Relaxed surfaces of SiWNa6S8 (I-4)

Miller indices refer to the conventional cell with roughly a = 10.0 Å, c = 14.3 Å. A slab's termination, or an adsorbate's site, needn't be the most stable one. Unless it was free, the lattice is the bulk crystal's, which may come from another functional.

A (112) slab (36 Na, 48 S, 6 Si and 6 W atoms), relaxed in r2SCAN with the first 44 atoms held:
96
Lattice="10.1471 0 0 0 13.972 0 0 0 29.7253" pbc="T T F"
S 4.925 4.473 11.688
S 5.01 11.6 11.688
Na 2.271 3.359 11.751
Na 2.071 10.613 11.962
Na 2.442 0 12.114
Na 7.587 3.493 12.182
Na 2.895 6.986 12.544
Na 7.897 10.479 12.477
Na 8.36 13.929 12.661
Na 8.105 7.029 12.929
S 5.422 1.083 12.95
S 5.459 8.034 12.988
S 0.124 4.909 13.184
S 0.072 11.953 13.33
Na 4.877 3.678 14.366
Na 4.817 10.294 14.429
S 2.145 9.499 14.616
S 2.15 2.372 14.701
S 8.728 2.077 14.81
S 8.87 9.005 14.75
W 5.337 0 14.863
W 0.264 3.493 14.863
S 6.931 5.543 14.93
Si 5.337 6.986 14.863
Si 0.264 10.479 14.863
S 6.993 12.527 14.941
S 3.432 12.889 15.047
S 3.472 5.938 15.082
Na 0.854 7.132 15.238
Na 0.67 13.826 15.432
S 5.502 1.445 16.512
S 5.487 8.429 16.451
S 0.2 4.614 16.755
Na 7.609 10.345 16.818
S 0.116 11.459 16.754
Na 7.408 3.627 17.029
Na 7.78 6.986 17.181
Na 2.777 10.479 17.249
Na 3.088 3.493 17.543
Na 8.232 0 17.611
Na 3.55 6.943 17.727
Na 3.296 0.043 17.995
S 0.613 8.069 18.017
S 0.649 1.048 18.055
Na 7.782 0.653 7.778
S 0.112 7.967 7.843
S 0.309 1.154 7.927
Na 2.352 3.239 7.984
Na 2.912 6.938 7.966
Na 2.86 13.778 8.036
S 5.14 12.004 8.107
S 4.649 4.804 8.188
Na 9.748 10.629 9.277
Na 9.491 3.361 9.469
S 6.94 2.531 9.61
S 3.532 9.083 9.616
S 7.067 9.45 9.716
Si 0.072 0.069 9.805
S 3.632 1.823 9.818
Si 5.037 3.456 9.799
S 1.519 5.368 9.839
W 10.108 6.941 9.771
W 5.18 10.546 9.754
S 1.566 12.518 9.919
S 8.36 12.99 9.881
S 8.179 5.942 10.02
Na 5.755 0.074 10.276
Na 5.525 6.85 10.304
S 0.152 1.483 11.411
S 0.25 8.379 11.412
S 5.434 11.863 18.24
S 5.388 4.897 18.5
S 7.563 2.367 19.433
Na 0.047 3.377 19.414
Na 10.011 10.663 19.485
S 3.901 8.984 19.819
S 4.184 1.899 19.853
Si 5.756 3.369 19.944
W 0.475 7 19.939
S 7.391 9.379 19.921
Si 0.447 0.058 19.963
S 2.113 5.521 20.022
S 8.729 5.906 20.007
W 5.51 10.482 19.962
S 1.996 12.519 20.032
Na 6.266 0.002 20.18
S 8.778 12.994 20.191
Na 5.97 6.638 20.605
S 0.732 1.542 21.546
S 0.566 8.433 21.594
Na 3.142 0.178 21.744
Na 3.007 3.523 21.683
Na 2.544 10.445 21.716
S 5.268 11.635 21.832
S 5.81 4.11 21.936
Na 8.281 2.616 22.012

A (100) slab (36 Na, 48 S, 6 Si and 6 W atoms), relaxed in r2SCAN with the first 40 atoms held:
96
Lattice="9.8797 0 0 0 14.7185 0 0 0 29.6225" pbc="T T F"
Na 7.401 2.993 12.144
Na 2.37 0.676 12.18
Na 7.571 14.043 12.241
Na 2.667 4.366 12.333
Na 2.273 11.725 12.35
Na 7.249 6.683 12.441
Na 2.57 8.035 12.503
Na 7.418 10.353 12.539
S 5.196 1.255 13.024
S 9.671 4.936 13.017
S 5.219 8.561 13.049
S 9.53 12.234 13.076
S 3.178 6.157 14.532
S 1.735 9.844 14.462
S 1.794 2.423 14.603
S 3.152 13.464 14.555
W 4.94 0 14.811
W 0 3.68 14.811
Na 4.94 3.992 14.811
Si 4.94 7.359 14.811
Na 0 7.573 14.811
Na 4.94 10.727 14.811
Si 0 11.039 14.811
Na 0 14.505 14.811
S 8.086 2.423 15.02
S 6.702 6.157 15.09
S 6.727 13.464 15.068
S 8.145 9.844 15.161
S 0.35 12.234 16.546
S 4.683 1.255 16.599
S 0.209 4.936 16.605
S 4.661 8.561 16.573
Na 7.31 8.035 17.12
Na 2.461 10.353 17.084
Na 2.631 6.683 17.181
Na 7.212 4.366 17.29
Na 7.607 11.725 17.273
Na 7.51 0.676 17.442
Na 2.309 14.043 17.381
Na 2.478 2.993 17.479
Na 2.497 2.958 7.711
Na 2.103 13.514 7.667
Na 7.145 4.15 7.792
Na 7.483 0.221 7.869
S 4.569 4.75 8.048
S 0.303 1.108 8.063
S 4.824 12.614 8.056
S 0.148 8.596 8.171
S 6.4 2.147 9.491
S 6.515 9.746 9.486
S 8.452 5.69 9.591
S 8.411 13.264 9.629
Si 4.853 3.6 9.826
Na 4.815 7.123 9.781
W 4.897 11.175 9.761
W 0.082 7.284 9.879
S 3.031 10.04 9.946
Si 0.081 14.666 9.92
Na 4.6 0.043 10.078
Na 0.291 3.397 10.12
Na 0.01 11.014 10.107
S 2.036 6.322 10.184
S 3.044 2.544 10.274
S 1.889 13.57 10.261
S 5.345 4.811 11.504
S 9.579 1.198 11.621
S 9.474 8.472 11.692
S 5.223 12.275 11.661
S 0.405 8.472 17.93
S 0.3 1.198 18.002
S 4.656 12.275 17.961
S 4.535 4.811 18.118
S 6.836 2.544 19.349
S 7.844 6.322 19.438
S 7.991 13.57 19.362
Na 5.28 0.043 19.545
Na 9.589 3.397 19.502
Na 9.87 11.014 19.516
W 9.798 7.284 19.744
S 6.848 10.04 19.676
Si 9.798 14.666 19.703
Si 5.027 3.6 19.797
Na 5.065 7.123 19.842
W 4.982 11.175 19.862
S 1.428 5.69 20.031
S 1.469 13.264 19.994
S 3.48 2.147 20.132
S 3.365 9.746 20.137
S 9.732 8.596 21.452
S 9.576 1.108 21.56
S 5.311 4.75 21.575
S 5.055 12.614 21.567
Na 2.397 0.221 21.754
Na 2.734 4.15 21.831
Na 7.383 2.958 21.912
Na 7.777 13.514 21.955

A (112) slab (36 Na, 48 S, 6 Si and 6 W atoms), relaxed in r2SCAN with the first 42 atoms held:
96
Lattice="10.1471 0 0 0 13.972 0 0 0 29.9525" pbc="T T F"
Na 2.598 10.613 11.895
Na 2.97 0 12.047
Na 8.115 3.493 12.114
Na 8.425 10.479 12.409
Na 3.423 6.986 12.477
Na 8.887 13.929 12.593
S 5.95 1.083 12.883
Na 8.633 7.029 12.861
S 5.987 8.034 12.921
S 0.652 4.909 13.117
S 0.599 11.953 13.262
Na 5.405 3.678 14.298
Na 5.345 10.294 14.361
S 2.673 9.499 14.549
S 2.678 2.372 14.633
S 9.255 2.077 14.743
S 9.398 9.005 14.683
W 5.865 0 14.795
W 0.792 3.493 14.795
Si 5.865 6.986 14.795
Si 0.792 10.479 14.795
S 7.459 5.543 14.862
S 7.521 12.527 14.874
S 4 5.938 15.014
S 3.96 12.889 14.979
Na 1.381 7.132 15.171
Na 1.197 13.826 15.365
S 6.03 1.445 16.444
S 6.015 8.429 16.383
S 0.728 4.614 16.687
S 0.643 11.459 16.687
Na 8.136 10.345 16.75
Na 7.936 3.627 16.962
Na 8.307 6.986 17.114
Na 3.305 10.479 17.181
Na 8.76 0 17.543
Na 3.615 3.493 17.476
Na 4.078 6.943 17.66
Na 3.823 0.043 17.928
S 1.14 8.069 17.95
S 1.177 1.048 17.988
S 5.989 11.895 18.184
Na 8.06 0.338 7.816
Na 3.405 6.713 7.819
S 0.616 7.88 7.842
Na 3.163 0.028 7.92
S 0.531 0.867 7.863
S 5.586 12.007 8.089
S 5.394 4.862 8.184
Na 10.143 3.229 9.192
Na 0.112 10.565 9.207
S 4.012 9.042 9.501
S 7.451 2.435 9.597
S 4.102 1.867 9.695
Si 5.561 3.423 9.716
S 7.521 9.418 9.669
W 5.632 10.515 9.703
W 0.526 6.942 9.814
Si 0.475 13.923 9.783
S 2.056 12.487 9.872
S 2.181 5.505 9.975
S 8.807 5.821 10.095
S 8.79 12.831 10.062
Na 6.133 0.015 10.234
Na 6.11 6.794 10.161
S 0.646 1.445 11.343
S 0.7 8.472 11.402
Na 2.796 3.3 11.615
S 5.415 4.442 11.618
S 5.423 11.557 11.66
S 5.898 4.914 18.452
Na 0.576 10.723 19.235
Na 0.55 3.431 19.254
S 8.087 2.407 19.427
S 4.428 9.03 19.749
S 7.94 9.318 19.699
S 4.701 1.942 19.831
Si 1.02 0.135 19.926
Si 6.271 3.413 19.907
W 6.078 10.482 19.862
W 0.982 7.211 19.971
Na 6.791 0.054 20.099
S 9.328 5.974 20.092
S 2.579 12.618 20.082
S 9.353 13.002 20.177
S 2.705 5.884 20.258
Na 6.46 6.682 20.471
S 1.227 1.653 21.484
S 0.903 8.85 21.505
Na 3.519 3.639 21.577
Na 3.173 10.493 21.665
Na 3.655 0.35 21.759
Na 8.836 10.897 21.831
S 5.991 11.589 21.814
Na 8.855 3.014 21.913
S 6.306 4.203 21.892

A (001) slab (24 Na, 32 S, 4 Si and 4 W atoms), relaxed in r2SCAN with the first 40 atoms held:
64
Lattice="9.8797 0 0 0 9.8797 0 0 0 32.6921" pbc="T T F"
S 8.118 0.279 11.98
S 6.727 4.683 12.033
S 3.152 5.196 12.033
S 1.762 9.6 11.98
S 4.731 1.794 13.201
S 5.148 8.086 13.201
S 0.35 3.205 13.262
S 9.53 6.675 13.262
Na 7.607 2.478 13.771
Na 2.273 7.401 13.771
Na 0 0 14.145
W 4.94 0 14.457
Si 0 4.94 14.457
Na 4.94 4.94 14.769
Na 2.461 2.667 15.144
Na 7.418 7.212 15.144
S 6.734 0.209 15.714
S 8.145 4.59 15.652
S 1.735 5.289 15.652
S 3.146 9.671 15.714
S 0.256 1.788 16.882
S 4.661 3.178 16.935
S 5.219 6.702 16.935
S 9.623 8.092 16.882
Na 7.31 2.631 17.461
Na 2.57 7.249 17.461
Na 0 4.94 17.923
W 0 0 18.137
Si 4.94 4.94 18.137
Na 4.94 0 18.351
Na 2.631 2.57 18.813
Na 7.249 7.31 18.813
S 6.702 4.661 19.339
S 3.178 5.219 19.339
S 8.092 0.256 19.392
S 1.788 9.623 19.392
S 4.59 1.735 20.622
S 0.209 3.146 20.56
S 9.671 6.734 20.56
S 5.289 8.145 20.622
Na 0 0 7.672
S 4.682 3.168 9.486
S 5.197 6.712 9.486
S 0.17 1.784 9.568
S 9.709 8.096 9.568
Na 7.299 2.248 10.355
Na 2.58 7.632 10.355
W 4.94 4.94 10.748
Si 0 0 10.807
Na 0 4.94 11.193
Na 2.426 2.307 11.379
Na 7.454 7.573 11.379
Na 7.298 2.428 21.19
Na 2.582 7.451 21.19
Na 4.94 4.94 21.365
Si 4.94 0 21.845
W 0 4.94 21.837
Na 2.229 1.949 22.096
Na 7.65 7.931 22.096
S 6.664 0.391 23.076
S 8.077 4.786 23.073
S 1.803 5.093 23.073
S 3.216 9.489 23.076
Na 4.94 0 24.984

A (101) slab (24 Na, 32 S, 4 Si and 4 W atoms), relaxed in r2SCAN with the first 35 atoms held:
64
Lattice="9.8797 0 0 -4.9398 8.8635 0 0 0 32.2326" pbc="T T F"
Na 2.631 6.982 11.925
S 3.205 1.868 12.009
Na 0 2.796 12.211
Si 4.94 3.055 12.385
S 9.6 0.016 12.467
Na -2.57 8.138 12.628
S -1.788 5.211 13.524
S 0.256 8.149 13.651
Na 7.401 1.219 13.889
S 1.788 4.925 13.949
Na 4.94 5.933 14.317
W 0 6.11 14.436
S 5.289 3.08 14.492
Na 2.667 2.253 14.811
S -3.146 8.238 15.613
S -0.209 2.345 15.698
S 3.146 8.006 15.959
Na 7.249 4.117 16.193
W 0 0.302 16.487
S -0.256 6.156 16.62
Na 4.94 0.561 16.661
Na 2.57 5.205 16.997
S 3.178 2.515 17.636
S 5.219 5.337 17.745
S 6.702 2.204 18.099
Na -2.461 7.109 18.319
Si 4.94 3.357 18.537
S 0.209 0.346 18.677
Na 0 3.535 18.657
Na 2.273 8.354 18.927
S 1.735 5.615 19.632
S -0.35 8.371 19.814
Na 2.631 1.475 20.128
S -1.735 5.225 20.212
Na 4.94 6.153 20.414
S 1.875 4.961 7.583
S -0.117 7.981 7.716
S -1.734 4.771 7.801
Na 2.311 0.516 8.088
W 0.059 5.893 8.392
Na 7.782 2.01 8.723
Na 4.485 6.081 8.741
S 3.085 8.223 9.447
S 0.431 1.94 9.55
S -3.344 7.581 9.869
Si 9.839 0.01 10.348
Na 2.337 3.811 10.256
Na 5.217 0.043 10.527
S 0.2 5.845 10.609
Na -2.645 5.024 10.69
S 6.66 2.306 11.367
S 4.56 5.007 11.587
Si 0.006 6.416 20.611
Na 7.43 2.627 20.714
S 4.7 3.375 20.728
S 0.473 2.574 21.629
S 7.852 0.035 21.795
Na 2.302 4.585 22.062
S -3.488 7.992 22.161
Na 5.119 0.292 22.342
W -0.079 0.665 22.617
S 0.394 6.479 22.711
Na -2.106 5.705 22.891
S -0.242 0.986 24.727
